Relaxed structures from a DFT study of the gas-phase oxidative addition Co(CH2CHCH2)(CO)2 + Si2H6 → Co(CH2CHCH2)(SiH3)2(CO)2

They can include metastable forms and fragments. Learned potentials proposed many of the starting structures.

A free molecule (5 C, 1 Co, 11 H, 2 O and 2 Si atoms, singlet), relaxed in ωB97X-D3(BJ):
21
pbc="F F F"
Co -0.041 -0.442 0.303
C -0.147 0.45 2.211
H -1.01 -0.022 2.688
H 0.749 0.53 2.832
C -0.324 1.362 1.158
H 0.442 2.121 0.969
C -1.347 1.127 0.193
H -2.333 0.79 0.526
H -1.363 1.762 -0.698
C -1.362 -1.632 0.611
O -2.191 -2.392 0.788
C 1.335 -1.498 0.621
O 2.217 -2.19 0.83
Si 1.615 0.701 -0.796
H 2.669 1.07 0.2
H 1.106 1.978 -1.363
H 2.324 -0.035 -1.88
Si -0.481 -0.831 -1.888
H 0.251 -2.025 -2.396
H -1.934 -1.112 -2.081
H -0.176 0.288 -2.827

The reactants' complex (5 C, 1 Co, 11 H, 2 O and 2 Si atoms, singlet), relaxed in ωB97X-D3(BJ):
21
pbc="F F F"
Co -0.717 -0.687 0.23
C -0.409 0.642 1.796
H -1.202 0.431 2.52
H 0.59 0.771 2.221
C -0.719 1.286 0.579
H 0.043 1.863 0.048
C -1.941 0.943 -0.052
H -2.121 1.29 -1.073
H -2.84 0.812 0.557
C 0.599 -1.729 0.799
O 1.425 -2.398 1.214
C -2.142 -1.687 0.767
O -3.044 -2.324 1.045
Si 0.574 -0.254 -1.626
H 0.953 -1.354 -2.56
H -0.892 -1.166 -1.193
H -0.047 0.816 -2.46
Si 2.621 0.553 -0.848
H 3.373 -0.541 -0.174
H 3.47 1.092 -1.946
H 2.426 1.64 0.154
